Relaxed crystal structures

Ca2Ag17 (R-3m), relaxed in r2SCAN:
{"group": "R-3m", "cell": {"a": 9.553, "c": 14.081}, "sites": [["Ca", "6c", 0, 0, 0.3403], ["Ag", "6c", 0, 0, 0.099], ["Ag", "9d", 0.5, 0, 0.5], ["Ag", "18f", 0.3021, 0, 0], ["Ag", "18h", 0.1656, 0.8344, 0.4858]]}

Ca2Pd3Ag14 (R-3m), relaxed in r2SCAN:
{"group": "R-3m", "cell": {"a": 9.464, "c": 13.96}, "sites": [["Ca", "6c", 0, 0, 0.329], ["Ag", "6c", 0, 0, 0.0998], ["Pd", "9d", 0.5, 0, 0.5], ["Ag", "18f", 0.3007, 0, 0], ["Ag", "18h", 0.1662, 0.8338, 0.4858]]}

Ba2Pd3Ag14 (R-3m), relaxed in r2SCAN:
{"group": "R-3m", "cell": {"a": 9.666, "c": 14.098}, "sites": [["Ba", "6c", 0, 0, 0.3355], ["Ag", "6c", 0, 0, 0.0976], ["Pd", "9d", 0.5, 0, 0.5], ["Ag", "18f", 0.2923, 0, 0], ["Ag", "18h", 0.1689, 0.8311, 0.4881]]}

Ba2Cu3Ag14 (R-3m), relaxed in r2SCAN:
{"group": "R-3m", "cell": {"a": 9.59, "c": 13.873}, "sites": [["Ba", "6c", 0, 0, 0.3451], ["Ag", "6c", 0, 0, 0.0994], ["Cu", "9d", 0.5, 0, 0.5], ["Ag", "18f", 0.2922, 0, 0], ["Ag", "18h", 0.1742, 0.8258, 0.4866]]}

Eu2Pd3Ag14 (R-3m), relaxed in r2SCAN:
{"group": "R-3m", "cell": {"a": 9.517, "c": 13.981}, "sites": [["Eu", "6c", 0, 0, 0.3309], ["Ag", "6c", 0, 0, 0.0991], ["Pd", "9d", 0.5, 0, 0.5], ["Ag", "18f", 0.2982, 0, 0], ["Ag", "18h", 0.1664, 0.8336, 0.486]]}

Ba2Mg2Pd3Ag12 (R-3m), relaxed in r2SCAN-L:
{"group": "R-3m", "cell": {"a": 9.699, "c": 14.427}, "sites": [["Ba", "6c", 0, 0, 0.3451], ["Mg", "6c", 0, 0, 0.1031], ["Pd", "9d", 0.5, 0, 0.5], ["Ag", "18f", 0.2911, 0, 0], ["Ag", "18h", 0.1696, 0.8304, 0.4872]]}

Ba2Pd3Ag8Cd6 (R-3m), relaxed in r2SCAN:
{"group": "R-3m", "cell": {"a": 9.82, "c": 14.463}, "sites": [["Ba", "6c", 0, 0, 0.3401], ["Ag", "6c", 0, 0, 0.0979], ["Pd", "9d", 0.5, 0, 0.5], ["Ag", "18f", 0.2877, 0, 0], ["Cd", "18h", 0.1737, 0.8263, 0.4859]]}

Ba2Pt3Ag8Cd6 (R-3m), relaxed in r2SCAN:
{"group": "R-3m", "cell": {"a": 9.843, "c": 14.406}, "sites": [["Ba", "6c", 0, 0, 0.336], ["Ag", "6c", 0, 0, 0.0988], ["Pt", "9d", 0.5, 0, 0.5], ["Ag", "18f", 0.2859, 0, 0], ["Cd", "18h", 0.1725, 0.8275, 0.4859]]}

Ba2Pt3Ag6Cd8 (R-3m), relaxed in r2SCAN-L:
{"group": "R-3m", "cell": {"a": 9.914, "c": 14.654}, "sites": [["Ba", "6c", 0, 0, 0.3405], ["Cd", "6c", 0, 0, 0.1003], ["Pt", "9d", 0.5, 0, 0.5], ["Ag", "18f", 0.2891, 0, 0], ["Cd", "18h", 0.1703, 0.8297, 0.4824]]}
